Relaxed structures from a DFT study of these cases:
- interstitial Cl in W5Si3 (I4/mcm)
- off-center Cl on Si's site in W5Si3 (I4/mcm)
- off-center Cl on W's site in W5Si3 (I4/mcm)

They can include metastable forms and reference structures, such as a clean host or a free molecule. Learned potentials proposed many of the starting structures, and made any amorphous part.

A periodic cell (ClSi72W120), relaxed in r2SCAN:
193
Lattice="9.6167 9.6167 0 9.6167 -9.6167 0 0 9.6167 -14.8322" pbc="T T T"
Si 11.222 3.195 -14.831
W 12.26 5.531 -14.829
Si 8.003 6.413 -14.831
W 10.339 7.452 -14.829
Si 3.199 8.007 -14.811
Si 6.41 11.219 -14.826
Si 9.624 0.005 -13.602
Si 4.813 4.815 -13.602
W 9.614 4.805 -13.595
Si 14.432 4.813 -13.606
W 4.814 9.622 -13.592
Si 9.622 9.624 -13.606
W 14.428 9.62 -13.599
Cl 8.389 13.197 -13.646
W 9.957 14.765 -13.546
W 7.472 0.719 -12.364
Si 12.801 1.627 -12.369
W 10.339 2.157 -12.363
W 5.528 2.664 -12.364
Si 7.998 3.19 -12.361
W 12.272 4.095 -12.362
W 6.966 5.531 -12.363
Si 11.236 6.428 -12.361
W 4.135 6.973 -12.351
W 13.703 6.963 -12.372
W 8.904 7.464 -12.362
W 18.565 7.487 -12.361
Si 6.435 7.992 -12.369
Si 16.056 8.002 -12.361
W 2.165 8.943 -12.351
W 11.771 8.894 -12.372
Si 12.81 11.248 -12.361
W 12.296 13.757 -12.361
W 16.553 5.576 -12.325
W 7.47 10.27 -12.347
W 10.384 11.744 -12.325
W 5.461 12.279 -12.347
Si 1.717 6.525 -12.029
Si 7.832 12.64 -11.681
Si 9.619 0.017 -11.118
Si 4.825 4.811 -11.118
W 9.618 4.81 -11.125
Si 14.418 4.816 -11.11
W 4.821 9.629 -11.112
Si 9.624 9.61 -11.11
W 14.427 9.619 -11.13
W 9.602 14.41 -11.083
W 7.467 -0.714 -9.881
W 11.772 0.733 -9.875
Si 6.426 1.618 -9.897
W 8.894 2.157 -9.886
W 4.094 2.659 -9.881
W 13.698 2.661 -9.857
Si 11.232 3.196 -9.891
W 6.966 4.085 -9.886
W 12.268 5.532 -9.887
Si 8.005 6.424 -9.891
Si 17.62 6.44 -9.9
W 5.542 6.963 -9.875
W 15.143 6.966 -9.887
W 10.341 7.46 -9.887
Si 3.195 8.003 -9.878
Si 12.809 8 -9.901
W 7.47 8.889 -9.857
W 11.775 10.334 -9.887
Si 11.248 12.812 -9.9
W 10.324 -2.116 -9.839
W 2.692 5.515 -9.839
Si 6.44 11.249 -9.835
W 16.517 4.148 -9.729
W 8.956 11.709 -9.729
W 9.619 4.811 -8.651
W 14.426 9.617 -8.659
Si 9.613 0.014 -8.643
Si 4.823 4.804 -8.643
Si 14.386 4.832 -8.621
W 4.812 9.62 -8.649
Si 9.64 9.578 -8.621
W 9.622 14.43 -8.635
W 8.878 -2.147 -7.39
Si 6.417 -1.602 -7.425
W 11.769 -0.723 -7.411
W 7.465 0.729 -7.414
Si 3.206 1.608 -7.425
Si 12.809 1.618 -7.418
W 10.341 2.154 -7.415
W 5.537 2.657 -7.414
W 15.145 2.659 -7.394
Si 8.005 3.197 -7.42
Si 17.614 3.189 -7.413
W 2.661 4.07 -7.39
W 12.265 4.084 -7.402
W 6.963 5.533 -7.415
W 16.573 5.564 -7.361
Si 1.615 6.423 -7.42
Si 11.233 6.425 -7.415
W 4.086 6.961 -7.411
W 13.701 6.966 -7.402
W 8.892 7.456 -7.402
Si 6.426 8.001 -7.418
W 11.775 8.892 -7.402
W 7.467 10.337 -7.394
W 10.372 11.765 -7.361
W 9.61 -4.815 -6.176
W 4.807 -0.001 -6.182
Si 9.615 0.001 -6.187
W 14.426 0.001 -6.183
Si 4.809 4.807 -6.187
W 9.617 4.809 -6.178
Si 14.419 4.81 -6.166
Si 9.618 9.61 -6.166
W 10.348 -2.16 -4.953
Si 12.812 -1.613 -4.964
W 7.458 -0.733 -4.953
W 11.773 0.726 -4.963
Si 6.419 1.61 -4.954
W 8.887 2.15 -4.956
W 4.076 2.65 -4.953
Si 11.229 3.198 -4.958
W 6.958 4.079 -4.956
W 2.648 5.539 -4.953
Si 8.006 6.421 -4.958
W 5.534 6.964 -4.963
Si 8.001 -3.197 -4.944
Si 16.036 1.61 -4.94
W 13.693 2.656 -4.944
Si 1.611 3.193 -4.944
W 16.576 4.075 -4.936
W 12.27 5.539 -4.939
W 15.149 6.961 -4.939
W 10.348 7.462 -4.939
Si 12.811 8.002 -4.945
W 7.465 8.885 -4.944
W 11.77 10.341 -4.939
W 8.884 11.768 -4.936
W 9.612 -4.813 -3.708
W 4.805 -0.003 -3.71
Si 9.615 -0.019 -3.738
W 14.425 0 -3.714
Si 4.789 4.807 -3.738
W 9.614 4.806 -3.696
Si 14.425 4.807 -3.71
Si 9.615 9.616 -3.71
W 6.957 -4.089 -2.481
Si 11.229 -3.196 -2.473
W 13.694 -2.642 -2.513
W 8.886 -2.18 -2.503
Si 6.424 -1.62 -2.468
W 11.783 -0.731 -2.513
W 7.459 0.709 -2.515
W 17.082 0.727 -2.477
Si 3.189 1.615 -2.468
Si 12.823 1.611 -2.47
W 0.719 2.149 -2.481
W 10.37 2.124 -2.548
W 5.518 2.651 -2.515
W 15.153 2.657 -2.477
Si 7.992 3.184 -2.519
Si 17.618 3.193 -2.467
W 2.628 4.078 -2.503
W 12.284 4.076 -2.491
W 6.933 5.561 -2.548
W 13.702 6.967 -2.487
W 8.884 7.476 -2.491
Si 6.419 8.015 -2.47
W 11.775 8.893 -2.487
Si 11.231 6.422 -2.444
Si 9.657 -0.106 -1.301
Si 4.702 4.848 -1.301
Si 14.442 4.803 -1.251
Si 9.611 9.633 -1.251
W 9.616 -4.809 -1.236
W 4.808 -0.001 -1.236
W 14.425 0 -1.238
W 9.614 4.806 -1.234
W 8.949 1.977 -0.251
W 6.785 4.141 -0.251
W 12.333 5.537 -0.062
W 10.346 7.525 -0.062
W 8.89 -7.465 -0.004
W 6.96 -5.535 -0.004
W 5.539 -2.658 -0.02
W 15.144 -2.656 -0.019
Si 12.809 -1.616 -0.002
W 7.48 -0.75 -0.038
W 17.081 -0.717 -0.015
W 2.151 0.73 -0.02
W 11.769 0.719 -0.019
Si 16.043 1.617 -0.001
W 4.059 2.671 -0.038
W 13.708 2.656 -0.015
Si 11.25 3.2 -0.024
Si 8.008 6.442 -0.024

A periodic cell (ClSi71W120), relaxed in r2SCAN:
192
Lattice="9.6167 9.6167 0 9.6167 -9.6167 0 0 9.6167 -14.8322" pbc="T T T"
W 6.946 4.093 -14.814
W 12.275 5.544 -14.824
Si 7.986 6.44 -14.819
W 5.522 6.966 -14.831
W 10.339 7.474 -14.831
Si 12.806 8.004 -14.827
W 7.462 8.899 -14.829
W 17.045 8.886 -14.769
W 2.142 10.345 -14.782
W 4.085 12.277 -14.825
W 13.693 12.278 -14.829
W 10.343 17.072 -14.801
W 8.845 2.183 -14.725
Si 11.238 3.22 -14.747
Si 9.604 -0.003 -13.568
Si 4.801 4.813 -13.595
W 9.606 4.835 -13.58
Si 14.427 4.808 -13.594
W 4.8 9.611 -13.599
Si 9.614 9.621 -13.6
W 14.418 9.621 -13.598
W 9.612 14.425 -13.596
Si 12.812 1.617 -12.357
W 5.53 2.66 -12.358
W 6.95 5.543 -12.352
W 16.577 5.53 -12.36
Si 1.612 6.421 -12.362
Si 11.231 6.427 -12.358
W 4.077 6.963 -12.359
W 13.702 6.957 -12.36
W 8.882 7.473 -12.361
Si 6.416 8.006 -12.363
Si 16.037 7.999 -12.355
W 11.767 8.889 -12.366
W 7.462 10.347 -12.365
Si 12.807 11.233 -12.366
W 10.34 11.769 -12.366
W 5.535 12.272 -12.355
Si 8.002 12.811 -12.363
W 12.271 13.703 -12.363
W 7.458 0.733 -12.333
W 10.349 2.158 -12.334
Si 7.996 3.207 -12.337
W 12.277 4.091 -12.346
W 18.505 7.458 -12.344
W 2.15 8.887 -12.346
Si 9.618 -0.002 -11.111
Si 4.805 4.814 -11.126
W 9.616 4.81 -11.115
Si 14.431 4.805 -11.123
W 4.805 9.619 -11.126
Si 9.615 9.618 -11.137
W 14.427 9.616 -11.133
W 9.619 14.422 -11.122
W 10.347 -2.155 -9.884
W 7.473 -0.734 -9.888
W 11.769 0.723 -9.882
Si 6.427 1.615 -9.891
W 8.889 2.15 -9.882
W 4.091 2.661 -9.902
W 13.703 2.655 -9.885
Si 11.233 3.19 -9.882
W 6.957 4.086 -9.889
W 16.58 4.077 -9.889
W 2.655 5.535 -9.893
W 12.276 5.53 -9.891
Si 7.999 6.42 -9.893
Si 17.623 6.416 -9.885
W 5.53 6.96 -9.888
W 15.16 6.95 -9.896
W 10.35 7.458 -9.916
Si 3.195 8.002 -9.885
Si 12.824 7.996 -9.912
W 7.458 8.888 -9.905
W 11.774 10.349 -9.915
Si 6.421 11.229 -9.886
W 8.887 11.767 -9.902
Si 11.234 12.812 -9.892
Si 4.808 4.81 -8.654
W 9.621 4.801 -8.65
Si 14.43 4.801 -8.653
W 4.808 9.612 -8.652
Si 9.613 9.604 -8.68
W 14.451 9.606 -8.668
Si 9.621 -0.002 -8.648
W 9.611 14.417 -8.649
W 8.886 7.428 -7.48
W 11.8 8.845 -7.524
Si 12.837 11.238 -7.501
W 10.345 11.758 -7.466
W 8.899 -2.154 -7.419
W 11.769 -0.728 -7.412
W 7.474 0.722 -7.418
Si 12.812 1.611 -7.417
W 10.345 2.146 -7.41
W 5.544 2.658 -7.424
W 15.154 2.653 -7.414
Si 8.004 3.189 -7.421
W 2.66 4.085 -7.424
W 12.278 4.077 -7.419
W 6.954 5.531 -7.413
W 16.582 5.522 -7.418
Si 1.619 6.42 -7.416
Si 11.236 6.402 -7.407
W 13.71 6.946 -7.435
W 4.087 6.961 -7.417
Si 6.427 8.002 -7.401
Si 16.057 7.986 -7.429
W 7.455 10.343 -7.448
Si 8.008 12.799 -7.387
W 9.621 -4.802 -6.176
W 4.832 -0.032 -6.202
Si 9.619 -0.005 -6.177
W 14.427 0.006 -6.179
Si 4.81 4.809 -6.181
W 9.604 4.804 -6.177
Si 14.432 4.804 -6.18
Si 9.593 9.551 -6.247
W 11.866 10.278 -5.257
Si 12.807 -1.615 -4.952
Si 6.424 1.612 -4.955
Si 1.645 3.193 -5.002
W 10.316 7.425 -5.004
W 7.486 8.892 -4.954
W 8.921 11.777 -4.974
Si 8.002 -3.204 -4.929
W 10.334 -2.152 -4.94
W 7.468 -0.728 -4.943
W 11.767 0.726 -4.943
Si 16.07 1.598 -4.915
W 8.892 2.145 -4.944
W 4.085 2.658 -4.95
W 13.71 2.652 -4.946
Si 11.233 3.19 -4.948
W 6.961 4.081 -4.945
W 16.58 4.071 -4.943
W 2.668 5.54 -4.944
W 12.275 5.522 -4.948
Si 7.999 6.428 -4.912
W 5.543 6.973 -4.94
W 15.148 6.961 -4.948
Si 12.802 7.974 -4.911
W 9.639 -4.828 -3.698
W 4.789 0.023 -3.718
Si 9.617 0.001 -3.708
W 14.416 -0.001 -3.71
Si 4.809 4.809 -3.708
W 9.616 4.799 -3.706
Si 14.427 4.81 -3.708
Cl 10.197 10.197 -3.708
W 6.961 -4.085 -2.468
Si 11.228 -3.193 -2.462
W 13.698 -2.656 -2.471
W 8.888 -2.148 -2.473
Si 6.413 -1.614 -2.487
W 11.762 -0.724 -2.473
W 7.465 0.717 -2.476
Si 12.807 1.617 -2.468
W 10.342 2.151 -2.473
W 5.54 2.668 -2.472
W 15.139 2.658 -2.468
Si 8.002 3.19 -2.464
Si 17.59 3.185 -2.505
W 2.658 4.085 -2.466
W 12.268 4.093 -2.47
W 6.973 5.543 -2.476
Si 11.215 6.454 -2.501
W 13.688 6.964 -2.473
W 8.892 7.486 -2.462
Si 6.428 7.999 -2.504
W 17.042 0.699 -2.412
Si 3.193 1.645 -2.414
W 11.777 8.921 -2.442
W 10.278 -7.367 -2.159
W 9.584 -4.785 -1.214
W 4.815 0.005 -1.241
Si 9.612 0.003 -1.239
W 14.421 -0.012 -1.239
Si 4.809 4.81 -1.235
W 9.623 4.811 -1.237
Si 14.42 4.815 -1.236
Si 9.551 9.593 -1.169
W 15.148 -2.663 -0.003
Si 3.182 -1.609 -0.029
W 11.763 0.728 -0.006
Si 6.42 1.619 0
Si 16.019 1.619 -0.009
W 8.889 2.152 -0.004
Si 11.228 3.195 0.001
W 6.961 4.087 0.001
W 12.27 5.538 -0.002
Si 8.002 6.427 -0.015

A periodic cell (ClSi71W120), relaxed in r2SCAN:
192
Lattice="9.6167 9.6167 0 9.6167 -9.6167 0 0 9.6167 -14.8322" pbc="T T T"
W 8.891 2.151 -14.83
W 6.959 4.083 -14.83
W 5.527 6.956 -14.824
W 15.139 6.967 -14.826
W 7.462 8.904 -14.828
W 2.148 10.336 -14.824
W 11.775 10.33 -14.826
W 8.929 11.728 -14.809
W 4.096 12.27 -14.828
Si 11.237 12.805 -14.825
W 6.919 13.738 -14.809
W 12.273 15.138 -14.822
Si 7.996 16.045 -14.825
W 10.329 17.081 -14.822
Si 6.414 11.222 -14.615
Si 9.616 0 -13.594
Si 4.809 4.807 -13.594
W 9.62 4.811 -13.601
Si 14.418 4.81 -13.587
W 4.776 9.584 -13.582
Si 9.619 9.609 -13.587
W 14.427 9.618 -13.596
W 9.607 14.416 -13.604
W 7.466 0.725 -12.36
Si 12.804 1.612 -12.36
W 10.342 2.151 -12.36
W 5.533 2.658 -12.36
Si 8.003 3.194 -12.365
W 12.272 4.086 -12.357
W 6.959 5.533 -12.36
Si 1.606 6.415 -12.363
Si 11.234 6.426 -12.367
W 4.075 6.953 -12.352
W 13.704 6.962 -12.355
W 8.894 7.463 -12.357
W 18.506 7.469 -12.357
Si 6.42 7.995 -12.36
Si 16.04 8.003 -12.357
W 2.144 8.884 -12.352
W 11.77 8.896 -12.355
Si 12.811 11.232 -12.357
Si 7.99 12.799 -12.371
W 12.277 13.698 -12.357
W 16.571 5.539 -12.332
W 7.466 10.32 -12.321
W 10.347 11.763 -12.332
W 5.511 12.274 -12.321
Si 9.616 0 -11.125
Si 4.809 4.808 -11.125
W 9.618 4.809 -11.129
Si 14.421 4.814 -11.117
W 4.801 9.609 -11.116
Si 9.623 9.613 -11.117
W 14.425 9.617 -11.124
W 9.606 14.415 -11.13
W 10.342 -2.154 -9.887
W 7.467 -0.725 -9.89
W 11.766 0.726 -9.89
Si 6.422 1.614 -9.891
W 8.889 2.153 -9.894
W 4.083 2.659 -9.89
W 13.692 2.657 -9.873
Si 11.231 3.196 -9.894
W 6.961 4.081 -9.894
W 16.577 4.081 -9.879
W 2.654 5.533 -9.887
W 12.273 5.537 -9.888
Si 8.004 6.422 -9.894
Si 17.618 6.422 -9.894
W 5.534 6.958 -9.89
W 15.153 6.964 -9.88
W 10.345 7.465 -9.888
Si 3.192 8 -9.877
Si 12.812 8.003 -9.895
W 7.466 8.884 -9.873
W 11.773 10.344 -9.88
Si 6.422 11.23 -9.885
W 8.89 11.769 -9.879
Si 11.231 12.809 -9.894
Si 9.617 0 -8.657
Si 4.809 4.808 -8.657
W 9.618 4.81 -8.655
Si 14.427 4.812 -8.65
Si 9.62 9.619 -8.65
W 14.425 9.617 -8.65
W 9.617 14.425 -8.656
W 4.81 9.619 -8.648
Si 11.233 -3.192 -7.411
W 8.894 -2.152 -7.423
Si 6.424 -1.613 -7.416
W 11.768 -0.725 -7.418
W 7.464 0.729 -7.428
Si 3.196 1.616 -7.416
Si 12.814 1.617 -7.416
W 10.351 2.153 -7.442
W 5.537 2.656 -7.428
W 15.156 2.659 -7.419
Si 8.008 3.2 -7.41
Si 17.623 3.198 -7.412
W 2.656 4.086 -7.423
W 12.278 4.086 -7.424
W 6.961 5.542 -7.442
W 16.579 5.537 -7.414
Si 11.236 6.428 -7.428
W 4.084 6.96 -7.418
W 13.7 6.964 -7.415
W 8.894 7.469 -7.424
Si 6.425 8.005 -7.416
W 11.773 8.892 -7.415
W 7.467 10.348 -7.419
W 10.345 11.771 -7.414
W 9.621 -4.804 -6.182
W 4.825 0.016 -6.172
Si 9.618 0.001 -6.19
W 14.428 0.002 -6.179
Si 4.81 4.81 -6.19
W 9.63 4.822 -6.183
Si 14.426 4.811 -6.183
Si 9.619 9.618 -6.183
W 7.467 -0.729 -4.967
W 11.774 0.724 -4.955
W 8.94 2.171 -4.996
W 4.079 2.659 -4.967
W 13.712 2.659 -4.951
Si 11.252 3.2 -4.966
W 6.98 4.132 -4.996
W 16.577 4.083 -4.951
Si 8.009 6.444 -4.966
W 5.532 6.965 -4.955
W 15.15 6.96 -4.95
Si 12.811 8.003 -4.957
W 7.468 8.903 -4.951
W 11.768 10.341 -4.95
W 8.891 11.769 -4.951
Si 8.002 -3.195 -4.941
W 10.339 -2.147 -4.944
Si 12.807 -1.618 -4.947
Si 6.451 1.643 -4.906
Si 16.042 1.617 -4.939
Si 1.614 3.194 -4.941
W 2.661 5.53 -4.944
W 12.273 5.534 -4.945
W 10.343 7.464 -4.945
W 9.614 -4.811 -3.709
W 4.796 -0.012 -3.702
Si 9.622 0.029 -3.722
W 14.424 -0.001 -3.709
Si 4.837 4.814 -3.722
W 9.579 4.77 -3.709
Si 14.433 4.812 -3.713
Si 9.62 9.624 -3.713
W 6.963 -4.092 -2.471
Si 11.23 -3.195 -2.472
W 13.699 -2.663 -2.484
W 8.882 -2.136 -2.483
Si 6.396 -1.656 -2.461
W 11.762 -0.726 -2.484
W 7.433 0.61 -2.525
W 17.085 0.719 -2.473
Si 3.153 1.588 -2.461
Si 12.811 1.606 -2.48
W 0.716 2.154 -2.471
W 10.387 2.2 -2.496
W 5.418 2.625 -2.525
W 15.144 2.66 -2.473
Si 17.614 3.189 -2.473
W 2.673 4.073 -2.483
W 12.289 4.084 -2.484
W 7.008 5.578 -2.496
Si 11.219 6.411 -2.505
W 13.687 6.952 -2.468
W 8.892 7.481 -2.484
Si 6.415 8.002 -2.48
W 11.76 8.878 -2.468
Cl 7.708 2.899 -2.008
W 9.645 4.837 -1.25
W 9.616 -4.809 -1.24
W 4.82 0.011 -1.216
Si 9.626 0.012 -1.247
W 14.422 -0.003 -1.236
Si 4.821 4.818 -1.247
Si 14.426 4.809 -1.233
Si 9.617 9.618 -1.233
Si 11.237 -6.426 -0.007
W 12.278 -4.09 -0.005
Si 7.999 -3.188 -0.007
W 10.335 -2.147 -0.005
Si 3.183 -1.626 -0.027
Si 12.805 -1.62 0
W 17.081 -0.721 0
Si 16.04 1.615 -0.007
W 13.704 2.655 0

A periodic cell (ClSi72W119), relaxed in r2SCAN:
192
Lattice="9.6167 9.6167 0 9.6167 -9.6167 0 0 9.6167 -14.8322" pbc="T T T"
Si 9.607 -0.017 -13.597
Si 4.826 4.815 -13.594
W 9.609 4.814 -13.598
Si 14.372 4.823 -13.586
W 4.775 9.598 -13.593
W 14.438 9.609 -13.597
Si 9.582 9.745 -13.616
W 9.613 14.388 -13.577
W 7.466 0.717 -12.359
Si 12.809 1.618 -12.361
W 10.333 2.144 -12.361
Si 8.005 3.195 -12.362
W 12.256 4.081 -12.353
W 6.966 5.545 -12.368
W 16.566 5.507 -12.35
Si 1.622 6.414 -12.378
Si 11.228 6.435 -12.375
W 13.691 6.964 -12.353
W 8.903 7.489 -12.374
W 18.514 7.451 -12.357
Si 6.416 7.997 -12.382
Si 16.043 7.985 -12.357
W 2.143 8.888 -12.359
W 11.748 8.911 -12.372
Si 12.831 11.232 -12.373
W 5.552 12.271 -12.393
W 5.546 2.661 -12.342
W 4.078 6.955 -12.344
W 7.452 10.321 -12.34
W 12.302 13.702 -12.345
W 10.381 11.756 -12.237
Si 7.997 12.78 -12.074
Si 9.615 -0.01 -11.125
Si 4.821 4.81 -11.119
W 9.615 4.817 -11.129
Si 14.417 4.799 -11.124
W 4.802 9.617 -11.122
Si 9.614 9.613 -11.118
W 14.428 9.615 -11.124
W 9.644 14.455 -11.106
W 10.349 -2.15 -9.875
W 7.467 -0.734 -9.892
W 11.768 0.726 -9.891
Si 6.428 1.611 -9.888
W 8.895 2.15 -9.895
W 4.092 2.654 -9.878
W 13.701 2.654 -9.889
Si 11.232 3.197 -9.894
W 6.967 4.085 -9.89
W 16.565 4.096 -9.855
W 2.667 5.531 -9.868
W 12.272 5.541 -9.892
Si 8.002 6.429 -9.901
Si 17.621 6.423 -9.879
W 5.534 6.964 -9.892
W 15.149 6.954 -9.892
W 10.341 7.469 -9.89
Si 3.193 8.001 -9.887
Si 12.806 8.009 -9.903
W 7.458 8.892 -9.877
W 11.772 10.346 -9.867
Si 6.421 11.236 -9.875
Si 11.239 12.809 -9.887
W 8.892 11.753 -9.821
Si 9.617 0 -8.657
Si 4.813 4.81 -8.651
W 9.617 4.81 -8.661
W 4.807 9.617 -8.651
W 14.429 9.61 -8.653
Si 14.417 4.813 -8.649
Si 9.621 9.606 -8.641
W 9.623 14.424 -8.642
Si 11.234 -3.192 -7.408
W 8.89 -2.153 -7.415
Si 6.425 -1.614 -7.411
W 11.77 -0.724 -7.425
W 7.466 0.724 -7.431
Si 3.2 1.614 -7.417
Si 12.816 1.614 -7.416
W 10.354 2.152 -7.431
W 5.533 2.658 -7.419
W 15.15 2.658 -7.413
Si 8.003 3.194 -7.432
Si 17.619 3.194 -7.4
W 2.66 4.083 -7.405
W 12.277 4.083 -7.427
W 6.96 5.54 -7.432
W 16.577 5.54 -7.401
Si 11.234 6.425 -7.424
W 4.086 6.962 -7.414
W 13.703 6.962 -7.419
W 8.89 7.464 -7.417
Si 6.425 8.003 -7.422
W 11.77 8.892 -7.407
W 7.466 10.341 -7.402
W 10.354 11.769 -7.401
W 9.617 -4.806 -6.172
W 4.807 0 -6.181
Si 9.621 -0.011 -6.192
W 14.429 -0.007 -6.18
Si 4.8 4.813 -6.183
W 9.623 4.807 -6.19
Si 14.43 4.81 -6.181
Si 9.617 9.617 -6.175
W 7.458 -0.724 -4.955
W 11.772 0.73 -4.965
Si 6.421 1.619 -4.957
W 8.892 2.136 -5.011
W 13.708 2.654 -4.954
W 6.948 4.096 -4.977
W 12.284 5.531 -4.964
Si 8.004 6.423 -4.953
W 10.349 7.467 -4.957
Si 8.002 -3.188 -4.931
W 10.341 -2.148 -4.942
Si 12.806 -1.607 -4.929
Si 16.045 1.611 -4.944
W 4.085 2.654 -4.943
Si 1.615 3.197 -4.938
Si 11.239 3.192 -4.945
W 16.583 4.085 -4.942
W 2.655 5.541 -4.94
W 5.532 6.954 -4.94
W 15.151 6.964 -4.941
Si 12.81 8.001 -4.945
W 7.467 8.883 -4.94
W 11.768 10.343 -4.941
W 8.895 11.767 -4.938
W 9.615 -4.8 -3.703
W 4.802 0 -3.711
Si 9.614 -0.004 -3.714
W 14.428 -0.002 -3.708
Si 4.801 4.799 -3.708
W 9.644 4.838 -3.727
Si 14.437 4.81 -3.713
Si 9.615 9.607 -3.708
Si 7.997 3.163 -2.758
W 10.381 2.139 -2.595
W 6.966 -4.072 -2.464
Si 11.228 -3.182 -2.457
W 13.691 -2.653 -2.48
W 8.903 -2.128 -2.459
W 11.748 -0.706 -2.46
W 7.452 0.704 -2.492
W 17.083 0.717 -2.474
Si 3.192 1.618 -2.471
Si 12.831 1.616 -2.459
W 0.716 2.144 -2.471
W 15.163 2.661 -2.49
Si 17.622 3.195 -2.471
W 2.639 4.081 -2.48
W 12.302 4.085 -2.487
W 6.949 5.507 -2.482
Si 11.238 6.414 -2.454
W 13.695 6.955 -2.488
W 8.898 7.451 -2.475
Si 6.426 7.985 -2.476
W 11.76 8.888 -2.473
Si 6.416 -1.62 -2.45
W 5.552 2.655 -2.439
W 9.613 4.771 -1.256
W 9.609 -4.803 -1.235
W 4.775 -0.019 -1.24
W 14.438 -0.008 -1.235
Si 9.582 0.128 -1.216
Si 4.755 4.823 -1.247
Si 14.442 4.815 -1.238
Si 9.607 9.6 -1.235
W 8.895 -7.473 0
Si 11.21 -6.42 0
W 6.972 -5.533 0
W 12.237 -4.068 0
Si 8.004 -3.16 0
W 5.529 -2.656 0
W 15.135 -2.675 0
W 10.333 -2.105 0
Si 3.181 -1.626 0
Si 12.794 -1.599 0
W 7.467 -0.666 0
W 17.075 -0.735 0
W 2.13 0.713 0
W 11.758 0.758 0
Si 6.359 1.598 0
Si 16.062 1.604 0
W 4.022 2.665 0
W 13.778 2.652 0
Cl 8.734 2.907 0
Si 11.345 3.185 0
W 6.822 4.161 0
W 12.297 5.532 0
Si 8.004 6.429 0
W 10.337 7.439 0
